Relaxed structures from a DFT study of these cases:
- an O vacancy near the interface of amorphous HfO2 on amorphous InGaZn4O7
- an O vacancy with added H near the interface of amorphous HfO2 on amorphous InGaZn4O7

They can include metastable forms and reference structures, such as a clean host or a free molecule. Learned potentials proposed many of the starting structures, and made any amorphous part.

A periodic cell (Ga11HHf40In11O156Zn44, charge +2, net moment 1 μB), relaxed in r2SCAN:
263
Lattice="11 0 0 0 11 0 0 0 26.5684" pbc="T T T"
O 4.359 8.551 0.205
O 10.937 7.106 0.603
In 1.456 2.48 0.83
O 2.835 6.436 0.828
O 9.697 9.493 0.848
O 6.782 8.891 0.93
Zn 0.178 10.737 1.011
Zn 7.382 7.042 1.092
O 6.24 5.494 1.336
Zn 5.887 1.752 1.424
O 1.103 4.42 1.442
Zn 2.837 8.363 1.498
In 7.959 10.481 1.57
O 5.154 10.924 1.56
O 1.828 9.941 1.677
O 10.855 1.5 1.984
Zn 4.517 5.971 1.973
Zn 10.178 8.037 2.142
Zn 3.329 0.049 2.221
O 7.766 1.363 2.393
O 2.6 1.892 2.527
Zn 5.518 9.08 2.487
O 5.409 3.234 2.561
O 8.913 4.003 2.646
Zn 6.955 4.313 2.732
Zn 1.757 5.608 2.698
Ga 9.308 2.242 2.78
O 8.57 7.089 2.792
O 4.261 7.707 2.914
Zn 0.985 1.657 3.649
O 3.462 5.283 3.592
O 7.072 9.832 3.571
In 3.806 3.121 3.811
O 0.358 6.232 3.948
O 10.289 9.034 3.961
In 9.252 5.495 4.062
O 4.015 10.607 4.077
Zn 8.162 8.427 4.226
Zn 5.873 0.173 4.376
O 10.057 1.798 4.497
Ga 3.7 6.96 4.635
O 2.244 8.301 4.594
O 7.26 4.955 4.659
Ga 0.469 7.889 4.841
Zn 10.247 10.829 4.807
O 5.233 2.048 5.004
O 1.908 3.053 5.044
O 1.267 0.18 5.152
Ga 2.766 9.983 5.197
Zn 6.514 3.401 5.477
Zn 1.156 4.881 5.475
O 5.168 7.389 5.677
O 8.457 7.348 5.839
O 10.215 4.674 5.908
O 2.595 6.033 6.09
Zn 9.668 2.779 6.21
Zn 6.599 6.151 6.155
Ga 1.572 1.693 6.281
O 9.068 10.612 6.298
O 6.061 10.788 6.376
O 0.217 7.827 6.684
Zn 4.861 1.36 6.752
O 7.797 2.438 6.786
O 5.425 4.498 6.849
Zn 5.343 8.953 6.808
Ga 7.662 0.552 7.002
Zn 9.144 8.887 6.999
O 3.229 9.381 6.953
O 3.015 1.087 7.191
In 9.597 6.228 7.319
Zn 2.175 7.567 7.334
O 0.194 2.07 7.432
Zn 3.783 5.255 7.473
H 0.667 9.346 7.668
O 7.673 5.534 7.951
O 6.227 8.351 8.425
Ga 2.739 10.625 8.38
O 5.224 2.087 8.517
In 6.614 3.698 8.456
O 0.957 9.862 8.45
O 3.409 6.948 8.727
O 7.563 0.31 8.794
Zn 0.715 3.902 8.79
O 2.634 4.199 8.826
O 10.806 5.568 8.805
O 9.169 8.297 8.801
Ga 0.225 1.19 9.219
Zn 3.366 2.455 9.224
O 2.026 0.972 9.615
In 6.829 6.564 9.598
O 4.115 10.288 9.625
Zn 5.685 0.652 9.713
Zn 4.542 8.341 9.68
O 10.659 2.775 9.916
In 7.554 9.455 9.901
O 5.368 5.015 10.008
O 10.043 0.13 10.143
In 10.697 9.135 10.12
Zn 8.292 1.434 10.436
O 7.396 3.215 10.439
In 3.306 5.629 10.419
Ga 10.359 6.065 10.509
O 0.567 7.413 10.811
O 8.503 6.21 10.889
O 6.219 8.095 10.948
O 4.083 2.185 11.049
O 6.87 0.147 11.161
Zn 5.598 3.467 11.377
O 3.708 7.447 11.521
O 8.966 9.063 11.495
In 3.336 0.104 11.557
Zn 8.51 4.366 11.64
Zn 10.8 2.749 11.826
O 10.546 4.727 11.773
O 1.535 10.057 11.867
Zn 1.969 8.184 12.028
O 2.466 4.781 12.156
Zn 9.521 10.786 12.225
O 9.124 1.697 12.313
Zn 2.778 2.775 12.443
Zn 8.28 7.526 12.529
Ga 5.144 8.068 12.605
O 4.74 9.88 12.621
O 1.047 1.959 13.009
Zn 6.412 10.877 13.009
O 5.173 4.059 13.197
Zn 0.678 5.512 13.15
O 6.528 7.064 13.393
O 3.72 1.058 13.469
O 8.236 4.176 13.553
O 1.444 7.249 13.636
Zn 1.056 10.976 13.709
Zn 3.548 5.051 13.824
O 6.58 1.689 13.858
Ga 8.306 2.35 13.895
Zn 6.535 5.148 13.947
O 9.522 6.766 13.873
O 10.229 10.058 13.866
Zn 10.754 8.198 14.274
O 7.19 9.604 14.271
O 2.951 3.251 14.459
O 4.503 8.185 14.601
Zn 4.073 10.338 14.587
Hf 4.827 2.276 14.728
O 10.966 4.375 14.663
O 2.195 9.801 14.872
Hf 1.122 2.759 15.042
O 9.354 1.585 15.197
Hf 9.283 5.341 15.335
Hf 2.56 7.777 15.363
Hf 8.761 10.361 15.373
O 3.039 5.815 15.511
Hf 6.522 7.878 15.503
O 0.988 0.912 15.625
O 7.263 5.937 15.61
O 4.766 0.706 16.02
O 5.075 3.825 16.062
O 0.625 7.922 16.081
O 8.464 8.385 16.124
O 8.209 3.81 16.222
O 7.553 0.485 16.547
O 10.276 10.017 16.605
O 1.829 3.361 16.858
Hf 1.329 10.314 16.877
O 5.357 6.57 17.009
O 5.839 9.12 16.959
O 9.804 6.05 17.146
O 2.9 8.772 17.148
Hf 8.748 2.111 17.216
Hf 3.371 4.69 17.209
Hf 6.592 4.728 17.371
Hf 10.108 8.054 17.447
Hf 5.85 0.074 17.665
O 1.954 0.721 18.099
O 10.242 3.525 18.073
Hf 4.464 7.924 18.176
O 10.141 1.033 18.304
O 7.228 2.85 18.311
O 2.986 6.269 18.427
Hf 0.897 2.315 18.535
O 4.887 4.27 18.534
O 0.365 9.369 18.614
O 7.662 5.819 18.754
O 8.764 8.639 18.93
O 7.465 0.246 19.018
O 4.734 9.869 18.958
O 5.086 1.48 19.219
Hf 9.546 5.117 19.196
O 2.307 3.811 19.256
O 0.282 6.829 19.359
Hf 9.335 10.596 19.556
O 5.587 7.404 19.851
Hf 4.174 3.212 20.108
Hf 1.811 5.653 20.165
Hf 7.178 1.957 20.302
Hf 7.631 7.662 20.292
O 8.624 3.607 20.375
Hf 1.033 8.741 20.378
O 0.604 1.98 20.527
O 2.372 10.284 20.543
Hf 4.335 10.938 20.557
O 10.913 4.658 20.76
O 2.668 7.539 20.789
O 8.948 1.085 20.855
O 8.945 6.376 20.953
O 10.843 10.302 21.044
O 5.886 3.384 21.124
O 3.311 1.64 21.177
O 3.57 4.982 21.247
O 8.31 9.482 21.295
O 6.136 0.486 21.442
Hf 9.972 2.707 21.569
Hf 4.664 7.321 21.699
Hf 1.565 0.686 21.822
O 4.674 9.399 21.898
O 10.922 7.937 22.083
O 6.681 7.937 22.178
O 1.37 5.866 22.388
Hf 10.181 5.856 22.484
O 7.846 2.488 22.694
O 5.729 5.841 22.708
Hf 6.551 9.995 22.716
Hf 9.84 9.824 22.831
O 10.822 1.093 22.948
O 1.716 3.205 22.963
Hf 6.524 4.015 22.983
O 1.643 9.678 22.977
O 10.272 3.887 23.207
Hf 2.942 4.622 23.187
O 3.564 7.208 23.429
Hf 1.544 7.686 23.429
O 8.256 5.436 23.458
O 4.609 3.42 23.645
O 8.244 10.821 23.584
O 2.371 0.944 23.764
O 8.82 8.203 23.789
Hf 7.073 7.025 24.109
O 5.689 0.536 24.251
Hf 0.505 2.412 24.471
O 10.975 6.676 24.528
O 6.024 8.838 24.534
Hf 7.734 1.456 24.654
O 10.771 9.628 24.713
Hf 4.045 1.824 24.855
Zn 9.088 4.08 24.888
O 7.145 3.521 24.989
O 2.489 5.578 24.965
Hf 1.826 10.386 24.956
O 9.519 2.023 25.121
O 5.565 6.086 25.325
O 2.128 8.366 25.286
Hf 3.86 7.097 25.529
O 2.36 2.854 25.576
Hf 9.838 8.065 25.624
O 10.922 4.056 25.709
O 3.632 10.958 25.786
O 8.198 6.938 25.91
O 0.818 0.817 26.039
Hf 5.524 10.125 26.07
O 7.221 0.366 26.347
Zn 5.884 4.343 26.281
Hf 0.981 5.602 26.331
O 5.058 2.559 26.401

A periodic cell (Ga11HHf40In11O156Zn44, charge +2, net moment 1 μB), relaxed in r2SCAN:
263
Lattice="11 0 0 0 11 0 0 0 26.5684" pbc="T T T"
O 4.348 8.554 0.2
O 10.931 7.092 0.584
In 1.468 2.452 0.827
O 2.845 6.422 0.8
O 9.692 9.48 0.845
O 6.759 8.887 0.939
Zn 0.176 10.717 1.014
Zn 7.342 7.024 1.082
O 6.207 5.464 1.327
Zn 5.865 1.753 1.429
O 1.125 4.396 1.424
Zn 2.838 8.337 1.515
In 7.952 10.469 1.562
O 5.157 10.922 1.554
O 1.834 9.929 1.662
O 10.849 1.494 1.993
Zn 4.482 5.933 1.984
Zn 10.097 7.973 2.109
Zn 3.329 0.04 2.209
O 7.755 1.362 2.374
O 2.593 1.88 2.544
Zn 5.505 9.069 2.503
O 5.381 3.202 2.595
O 8.919 4.014 2.684
Zn 6.945 4.28 2.712
Ga 9.292 2.25 2.769
Zn 1.692 5.524 2.761
O 8.508 7.065 2.761
O 4.26 7.673 2.92
O 3.421 5.262 3.616
O 7.106 9.829 3.58
Zn 0.968 1.698 3.654
In 3.778 3.112 3.845
O 0.3 6.205 3.93
O 10.239 9.016 3.945
O 4.054 10.526 4.032
In 9.157 5.513 4.154
Zn 5.88 0.167 4.348
Zn 8.107 8.373 4.256
O 10.006 1.743 4.497
O 2.221 8.294 4.535
O 7.165 4.817 4.636
Zn 10.273 10.796 4.644
Ga 3.662 6.944 4.654
Ga 0.455 7.86 4.768
O 5.155 1.967 5.035
O 1.292 0.149 5.105
O 1.841 3.044 5.088
Ga 2.786 9.949 5.16
Zn 6.441 3.309 5.496
Zn 1.103 4.923 5.582
O 8.418 7.069 5.627
O 5.153 7.337 5.679
O 10.193 4.696 5.985
O 2.543 6.098 6.132
Zn 6.579 6.071 6.104
Zn 9.622 2.862 6.164
Ga 1.547 1.636 6.279
O 6.167 10.732 6.339
O 0.2 7.748 6.587
O 9.454 10.789 6.558
Zn 4.848 1.243 6.784
O 7.796 2.385 6.768
Zn 5.365 8.897 6.807
H 10.064 0.542 6.882
O 5.374 4.456 6.867
O 3.312 9.42 6.906
Ga 7.688 0.522 7.028
O 2.979 1.105 7.254
O 0.026 1.69 7.339
In 9.478 6.472 7.357
Zn 3.774 5.34 7.462
Zn 2.087 7.718 7.47
Zn 10.407 9.298 7.501
O 7.62 5.551 7.973
O 6.253 8.354 8.44
Ga 2.686 10.571 8.396
O 5.256 2.016 8.525
In 6.583 3.694 8.462
O 1.12 9.533 8.525
O 3.422 6.978 8.749
O 7.606 0.272 8.8
O 2.656 4.212 8.843
O 10.732 5.702 8.797
O 9.343 8.329 8.79
Zn 0.762 4.152 8.981
Ga 0.241 1.258 9.229
Zn 3.378 2.433 9.187
O 2.014 0.958 9.645
In 6.765 6.554 9.621
O 4.11 10.296 9.629
Zn 5.723 0.561 9.711
Zn 4.579 8.374 9.691
In 7.713 9.394 9.84
O 10.711 2.858 9.866
O 5.356 4.993 10.033
O 10.073 0.152 10.102
Zn 8.284 1.433 10.43
O 7.393 3.211 10.435
In 3.324 5.645 10.432
In 10.974 9.248 10.361
Ga 10.299 6.182 10.508
O 8.458 6.253 10.904
O 0.615 7.372 10.935
O 4.061 2.201 11.042
O 6.274 8.14 10.959
O 6.939 0.098 11.158
Zn 5.593 3.441 11.39
In 3.328 0.127 11.543
O 3.771 7.44 11.544
O 9.061 9.057 11.498
Zn 8.498 4.391 11.617
O 10.516 4.76 11.72
Zn 10.78 2.788 11.808
O 1.541 10.006 11.863
O 2.443 4.801 12.149
Zn 2.06 8.135 12.11
O 9.123 1.718 12.3
Zn 9.403 10.799 12.26
Zn 2.755 2.796 12.424
Zn 8.285 7.558 12.543
Ga 5.192 8.104 12.605
O 4.734 9.903 12.611
O 1.026 1.964 12.982
Zn 6.407 10.893 12.996
Zn 0.63 5.546 13.115
O 5.157 4.073 13.197
O 6.54 7.08 13.408
O 3.691 1.064 13.462
O 8.225 4.193 13.535
O 1.452 7.238 13.689
Zn 1.033 10.996 13.722
O 6.564 1.71 13.829
Zn 3.523 5.067 13.817
Ga 8.294 2.372 13.889
Zn 6.524 5.158 13.939
O 9.541 6.778 13.87
O 10.221 10.074 13.866
O 7.198 9.615 14.25
Zn 10.764 8.215 14.293
O 2.934 3.261 14.442
O 10.948 4.376 14.634
O 4.507 8.214 14.606
Zn 4.063 10.351 14.585
Hf 4.81 2.29 14.715
O 2.184 9.804 14.861
Hf 1.108 2.771 15.028
O 9.343 1.592 15.182
Hf 9.278 5.349 15.328
Hf 2.576 7.787 15.389
Hf 8.753 10.368 15.375
O 3.05 5.823 15.517
Hf 6.518 7.881 15.514
O 0.98 0.921 15.615
O 7.259 5.939 15.606
O 4.761 0.719 16.007
O 5.062 3.826 16.059
O 0.636 7.954 16.102
O 8.461 8.389 16.118
O 8.203 3.811 16.206
O 7.542 0.5 16.534
O 10.264 10.027 16.608
O 1.812 3.371 16.841
Hf 1.319 10.322 16.873
O 5.367 6.597 17.002
O 5.842 9.14 16.96
O 9.807 6.058 17.133
Hf 8.74 2.119 17.21
Hf 3.361 4.691 17.209
O 2.905 8.802 17.16
Hf 6.589 4.733 17.364
Hf 10.106 8.06 17.453
Hf 5.845 0.092 17.66
O 1.948 0.734 18.089
O 10.235 3.535 18.061
Hf 4.47 7.941 18.181
O 10.139 1.045 18.296
O 7.224 2.863 18.303
O 2.987 6.284 18.414
Hf 0.89 2.326 18.527
O 4.885 4.286 18.528
O 0.353 9.388 18.619
O 7.661 5.822 18.74
O 8.756 8.65 18.923
O 7.468 0.264 19.004
O 4.739 9.883 18.96
O 5.084 1.492 19.213
O 2.307 3.825 19.235
Hf 9.541 5.122 19.19
O 0.279 6.844 19.345
Hf 9.337 10.604 19.55
O 5.591 7.414 19.848
Hf 4.174 3.224 20.102
Hf 1.807 5.666 20.155
Hf 7.178 1.966 20.299
Hf 7.632 7.677 20.294
O 8.624 3.615 20.366
Hf 1.034 8.755 20.377
O 0.604 1.991 20.519
O 2.37 10.298 20.54
Hf 4.333 10.951 20.556
O 10.912 4.668 20.748
O 8.948 1.093 20.847
O 2.67 7.548 20.777
O 8.941 6.383 20.947
O 10.842 10.314 21.043
O 5.885 3.393 21.116
O 3.31 1.655 21.173
O 3.564 4.987 21.236
O 8.311 9.49 21.286
O 6.137 0.495 21.435
Hf 9.972 2.715 21.564
Hf 4.662 7.331 21.696
Hf 1.562 0.7 21.82
O 4.67 9.41 21.894
O 10.923 7.943 22.07
O 6.677 7.95 22.175
O 1.369 5.87 22.372
Hf 10.177 5.866 22.482
O 7.844 2.495 22.683
O 5.73 5.847 22.693
Hf 6.544 10.006 22.717
Hf 9.841 9.828 22.827
O 10.818 1.104 22.942
O 1.711 3.201 22.956
Hf 6.522 4.021 22.978
O 1.635 9.68 22.972
O 10.271 3.896 23.198
Hf 2.936 4.622 23.174
O 3.565 7.215 23.421
Hf 1.545 7.685 23.422
O 8.252 5.439 23.456
O 4.605 3.426 23.639
O 8.244 10.826 23.575
O 2.37 0.943 23.761
O 8.823 8.2 23.774
Hf 7.068 7.032 24.102
O 5.687 0.54 24.239
Hf 0.5 2.418 24.471
O 10.971 6.676 24.509
O 6.025 8.845 24.53
Hf 7.731 1.456 24.652
O 10.764 9.634 24.711
Hf 4.043 1.823 24.846
Zn 9.085 4.086 24.882
O 2.479 5.582 24.941
O 7.141 3.519 24.982
Hf 1.823 10.384 24.954
O 9.516 2.027 25.116
O 5.563 6.088 25.312
O 2.123 8.365 25.277
Hf 3.856 7.096 25.529
O 2.357 2.853 25.571
Hf 9.836 8.06 25.611
O 10.919 4.061 25.7
O 3.629 10.962 25.782
O 8.185 6.953 25.904
O 0.813 0.813 26.042
Hf 5.518 10.121 26.072
O 7.227 0.349 26.331
Zn 5.873 4.34 26.265
Hf 0.993 5.595 26.331
O 5.054 2.554 26.397

A periodic cell (Ga11HHf40In11O156Zn44, charge +2, net moment 1 μB), relaxed in r2SCAN:
263
Lattice="11 0 0 0 11 0 0 0 26.5684" pbc="T T T"
O 4.377 8.583 0.176
O 10.967 7.126 0.609
O 2.894 6.441 0.729
In 1.512 2.487 0.817
O 6.801 8.921 0.911
O 9.717 9.507 0.876
Zn 0.192 10.76 1.008
Zn 7.415 7.064 1.121
O 6.25 5.514 1.315
Zn 5.917 1.772 1.411
O 1.192 4.435 1.417
Zn 2.855 8.355 1.474
O 1.845 9.941 1.641
In 7.98 10.502 1.582
O 5.189 10.941 1.579
Zn 4.501 5.954 1.926
O 10.886 1.534 1.967
Zn 3.348 0.032 2.204
Zn 10.185 8.028 2.172
O 7.804 1.39 2.399
O 2.623 1.881 2.516
Zn 5.56 9.059 2.484
O 5.439 3.242 2.554
O 8.966 4.05 2.697
Zn 7 4.328 2.687
Ga 9.344 2.284 2.786
Zn 1.676 5.526 2.813
O 8.568 7.119 2.785
O 4.282 7.697 2.876
Zn 1.004 1.652 3.639
O 3.46 5.285 3.555
O 7.116 9.831 3.574
In 3.819 3.13 3.779
O 0.336 6.233 3.995
O 10.331 9.027 3.997
O 4.024 10.543 4.046
In 9.186 5.548 4.188
Zn 5.865 0.167 4.306
Zn 8.215 8.458 4.307
O 10.095 1.789 4.492
O 7.181 4.883 4.61
Ga 3.738 6.941 4.596
O 2.273 8.25 4.583
Zn 10.278 10.815 4.814
Ga 0.489 7.879 4.898
O 5.192 1.992 4.972
O 1.941 3.072 5.044
O 1.308 0.168 5.148
Ga 2.785 9.935 5.184
Zn 6.505 3.32 5.408
Zn 1.08 4.899 5.561
O 8.496 7.114 5.651
O 5.193 7.348 5.658
O 10.201 4.693 5.981
O 2.655 5.944 6.1
Zn 6.632 6.094 6.126
Zn 9.664 2.827 6.18
Ga 1.594 1.698 6.254
O 6.06 10.765 6.311
O 9.152 10.687 6.352
Zn 4.837 1.311 6.728
O 0.395 7.746 6.734
Zn 5.422 8.928 6.737
O 7.791 2.421 6.755
O 5.451 4.405 6.801
Ga 7.635 0.539 6.934
O 3.279 9.347 6.938
O 2.996 1.079 7.23
Zn 3.708 4.841 7.289
O 0.221 2.112 7.407
In 9.545 6.644 7.41
Zn 2.332 7.446 7.362
H 0.815 8.957 7.765
O 7.643 5.574 7.946
Zn 9.773 9.947 7.936
In 6.672 3.658 8.403
O 6.265 8.322 8.393
O 0.962 9.683 8.44
Ga 2.698 10.555 8.35
O 5.231 2.069 8.478
O 7.55 0.215 8.725
Zn 0.605 3.978 8.723
O 2.578 4.143 8.748
O 10.668 5.606 8.801
O 9.294 8.343 8.841
O 3.27 7.136 9.022
Ga 0.251 1.277 9.167
Zn 3.349 2.397 9.192
Zn 4.601 8.423 9.549
Zn 5.703 0.613 9.632
O 1.991 0.89 9.624
In 6.73 6.483 9.604
O 4.106 10.316 9.591
O 10.017 0.04 9.712
O 10.655 2.786 9.936
In 7.557 9.352 9.886
O 5.31 4.928 9.961
Zn 8.319 1.348 10.409
O 7.391 3.146 10.407
In 3.28 5.568 10.402
Ga 10.288 6.061 10.52
In 10.887 9.232 10.49
O 8.417 6.217 10.914
O 6.054 8.034 10.912
O 4.049 2.143 11.021
O 0.532 7.33 10.965
O 6.854 0.08 11.098
Zn 5.579 3.414 11.348
In 3.283 0.079 11.52
O 8.97 9.034 11.483
Zn 8.448 4.327 11.609
O 10.431 4.679 11.768
O 1.556 9.866 11.79
Zn 10.752 2.7 11.854
O 2.283 4.655 12.013
O 3.74 6.933 12.127
Zn 2.075 7.994 12.092
O 9.092 1.568 12.301
Zn 2.739 2.753 12.402
Zn 8.323 7.492 12.564
O 4.654 9.809 12.563
Zn 8.939 10.608 12.587
Ga 5.161 8.03 12.653
Zn 6.179 0.02 12.925
O 1.03 1.87 13
O 5.13 4.119 13.128
Zn 0.571 5.499 13.119
O 3.731 1.021 13.445
O 8.203 4.142 13.539
O 6.595 7.164 13.491
Zn 3.488 5.237 13.558
O 1.405 7.182 13.713
Zn 0.975 10.962 13.744
O 6.505 1.787 13.778
Ga 8.277 2.306 13.875
Zn 6.507 5.153 13.911
O 9.55 6.715 13.878
O 7.501 9.981 13.908
O 10.277 9.99 13.917
Zn 10.759 8.155 14.347
O 2.943 3.303 14.374
O 10.938 4.311 14.65
Zn 4.04 10.358 14.624
Hf 4.785 2.341 14.7
O 4.566 8.301 14.709
O 2.16 9.787 14.849
Hf 1.15 2.752 15.017
O 9.326 1.558 15.195
Hf 9.255 5.279 15.309
O 3.134 5.836 15.422
Hf 2.573 7.777 15.374
Hf 8.784 10.335 15.445
O 7.219 5.86 15.617
Hf 6.446 7.767 15.64
O 0.986 0.927 15.671
O 4.763 0.752 16.012
O 5.079 3.835 16.053
O 0.67 7.859 16.142
O 8.377 8.399 16.065
O 8.192 3.76 16.213
O 7.542 0.465 16.574
O 10.318 9.943 16.673
O 1.861 3.374 16.827
Hf 1.349 10.311 16.908
O 5.362 6.611 17.036
O 5.855 9.143 17.03
Hf 3.381 4.726 17.126
O 9.743 6.033 17.088
O 2.927 8.827 17.134
Hf 8.748 2.094 17.217
Hf 6.604 4.691 17.388
Hf 10.189 7.982 17.523
Hf 5.826 0.108 17.676
O 1.961 0.727 18.133
O 10.236 3.517 18.058
Hf 4.437 7.977 18.22
O 10.145 1.014 18.304
O 7.23 2.858 18.318
O 2.966 6.297 18.364
Hf 0.9 2.33 18.521
O 4.869 4.31 18.501
O 7.657 5.826 18.735
O 0.496 9.282 18.657
O 8.793 8.66 18.926
O 7.442 0.271 19.044
O 4.68 9.925 18.982
O 5.093 1.525 19.228
O 2.276 3.845 19.245
Hf 9.549 5.129 19.17
O 0.171 6.706 19.2
Hf 9.302 10.622 19.586
O 5.599 7.444 19.851
Hf 4.167 3.276 20.087
Hf 1.78 5.685 20.109
Hf 7.172 2.002 20.32
Hf 7.64 7.698 20.289
O 8.616 3.639 20.38
O 0.581 2.031 20.514
Hf 1.107 8.879 20.476
Hf 4.357 0.018 20.587
O 2.392 10.395 20.624
O 2.687 7.57 20.707
O 10.895 4.688 20.773
O 8.938 1.13 20.864
O 8.93 6.399 20.944
O 5.88 3.443 21.112
O 10.829 10.375 21.056
O 3.326 1.731 21.174
O 3.53 4.993 21.235
O 8.312 9.518 21.297
O 6.146 0.544 21.475
Hf 9.958 2.756 21.576
Hf 4.673 7.366 21.704
Hf 1.57 0.825 21.858
O 4.705 9.444 21.888
O 10.931 7.945 22.062
O 6.696 7.965 22.179
O 1.371 5.886 22.358
Hf 10.165 5.893 22.472
O 7.835 2.537 22.694
O 5.714 5.881 22.692
Hf 6.582 10.018 22.715
O 1.662 3.132 22.904
Hf 9.881 9.866 22.866
O 10.817 1.126 22.986
Hf 6.5 4.059 22.981
O 1.56 9.677 22.974
Hf 2.875 4.577 23.148
O 10.259 3.928 23.226
O 3.57 7.329 23.41
O 8.245 5.477 23.451
Hf 1.534 7.674 23.457
O 4.583 3.448 23.628
O 8.266 10.869 23.582
O 2.464 0.913 23.743
O 8.836 8.248 23.8
Hf 7.087 7.066 24.118
O 5.7 0.581 24.266
Hf 0.447 2.464 24.509
O 10.963 6.707 24.53
O 6.053 8.889 24.527
Hf 7.725 1.494 24.656
O 10.761 9.681 24.762
Hf 4.06 1.843 24.856
Zn 9.067 4.152 24.905
O 2.455 5.65 24.862
O 7.133 3.557 24.984
Hf 1.837 10.408 24.952
O 9.499 2.076 25.159
O 5.578 6.115 25.3
O 2.12 8.399 25.297
O 2.342 2.914 25.519
Hf 3.88 7.135 25.497
O 10.907 4.118 25.722
Hf 9.846 8.094 25.651
O 3.637 -0.001 25.82
O 8.209 6.96 25.913
O 0.834 0.858 26.025
Hf 5.539 10.159 26.081
Zn 5.885 4.375 26.283
Hf 1.022 5.64 26.333
O 7.231 0.413 26.36
O 5.042 2.599 26.41
